Relaxed structures: CsAgPo

In CsAgPo, a fraction x of the Ag atoms was replaced by Cu. Every composition used one cell of 12 atoms with 4 of these sites, and the atoms and the lattice relaxed.

CsAgPo (P4/nmm), relaxed in r2SCAN+D3(BJ)-ATM (our DFT code):
{"group": "P4/nmm", "origin": 2, "cell": {"a": 5.154, "c": 8.487}, "sites": [["Ag", "2a", 0.25, 0.75, 0], ["Cs", "2c", 0.25, 0.25, 0.6695], ["Po", "2c", 0.25, 0.25, 0.1858]]}

CsAgPo (P4/nmm), relaxed in WC (SIESTA):
{"group": "P4/nmm", "origin": 2, "cell": {"a": 5.088, "c": 8.451}, "sites": [["Ag", "2a", 0.25, 0.75, 0], ["Cs", "2c", 0.25, 0.25, 0.3239], ["Po", "2c", 0.25, 0.25, 0.8127]]}

Cs4CuAg3Po4 (I-42m), relaxed in PBEsol (our DFT code):
{"group": "I-42m", "cell": {"a": 7.109, "c": 16.902}, "sites": [["Ag", "2b", 0, 0, 0.5], ["Ag", "4c", 0, 0.5, 0], ["Cs", "8i", 0.2442, 0.2442, 0.3359], ["Cu", "2a", 0, 0, 0], ["Po", "8i", 0.2386, 0.2386, 0.0889]]}

Cs4CuAg3Po4 (I-42m), relaxed in r2SCAN+D3(BJ)-ATM (our DFT code):
{"group": "I-42m", "cell": {"a": 7.21, "c": 16.905}, "sites": [["Ag", "2b", 0, 0, 0.5], ["Ag", "4c", 0, 0.5, 0], ["Cs", "8i", 0.2435, 0.2435, 0.334], ["Cu", "2a", 0, 0, 0], ["Po", "8i", 0.2381, 0.2381, 0.0901]]}

Cs2CuAgPo2 (P-4m2), relaxed in r2SCAN (our DFT code):
{"group": "P-4m2", "cell": {"a": 5.094, "c": 8.515}, "sites": [["Ag", "1b", 0.5, 0.5, 0], ["Cs", "2g", 0, 0.5, 0.3289], ["Cu", "1a", 0, 0, 0], ["Po", "2g", 0, 0.5, 0.8268]]}

Cs2CuAgPo2 (P-4m2), relaxed in PBEsol (our DFT code):
{"group": "P-4m2", "cell": {"a": 4.979, "c": 8.437}, "sites": [["Ag", "1b", 0.5, 0.5, 0], ["Cs", "2g", 0, 0.5, 0.3282], ["Cu", "1a", 0, 0, 0], ["Po", "2g", 0, 0.5, 0.826]]}

Cs2CuAgPo2 (P-4m2), relaxed in r2SCAN+D3(BJ)-ATM (our DFT code):
{"group": "P-4m2", "cell": {"a": 5.046, "c": 8.442}, "sites": [["Ag", "1b", 0.5, 0.5, 0], ["Cs", "2g", 0, 0.5, 0.3326], ["Cu", "1a", 0, 0, 0], ["Po", "2g", 0, 0.5, 0.8241]]}

Cs2CuAgPo2 (P-4m2), relaxed in WC (SIESTA):
{"group": "P-4m2", "cell": {"a": 4.985, "c": 8.401}, "sites": [["Ag", "1b", 0.5, 0.5, 0], ["Cs", "2g", 0, 0.5, 0.3277], ["Cu", "1a", 0, 0, 0], ["Po", "2g", 0, 0.5, 0.821]]}

Cs4Cu3AgPo4 (I-42m), relaxed in PBEsol (our DFT code):
{"group": "I-42m", "cell": {"a": 6.938, "c": 16.884}, "sites": [["Ag", "2b", 0, 0, 0.5], ["Cs", "8i", 0.2446, 0.2446, 0.6647], ["Cu", "2a", 0, 0, 0], ["Cu", "4c", 0, 0.5, 0], ["Po", "8i", 0.2393, 0.2393, 0.9162]]}

Cs4Cu3AgPo4 (I-42m), relaxed in r2SCAN+D3(BJ)-ATM (our DFT code):
{"group": "I-42m", "cell": {"a": 7.036, "c": 16.865}, "sites": [["Ag", "2b", 0, 0, 0.5], ["Cs", "8i", 0.2446, 0.2446, 0.6661], ["Cu", "2a", 0, 0, 0], ["Cu", "4c", 0, 0.5, 0], ["Po", "8i", 0.239, 0.239, 0.9156]]}

CsCuPo (P4/nmm), relaxed in r2SCAN (our DFT code):
{"group": "P4/nmm", "origin": 2, "cell": {"a": 4.937, "c": 8.539}, "sites": [["Cs", "2c", 0.25, 0.25, 0.3313], ["Cu", "2a", 0.25, 0.75, 0], ["Po", "2c", 0.25, 0.25, 0.8386]]}

CsCuPo (P4/nmm), relaxed in PBEsol (our DFT code):
{"group": "P4/nmm", "origin": 2, "cell": {"a": 4.838, "c": 8.451}, "sites": [["Cs", "2c", 0.25, 0.25, 0.6701], ["Cu", "2a", 0.25, 0.75, 0], ["Po", "2c", 0.25, 0.25, 0.1624]]}

CsCuPo (P4/nmm), relaxed in r2SCAN+D3(BJ)-ATM (our DFT code):
{"group": "P4/nmm", "origin": 2, "cell": {"a": 4.891, "c": 8.448}, "sites": [["Cs", "2c", 0.25, 0.25, 0.664], ["Cu", "2a", 0.25, 0.75, 0], ["Po", "2c", 0.25, 0.25, 0.1641]]}
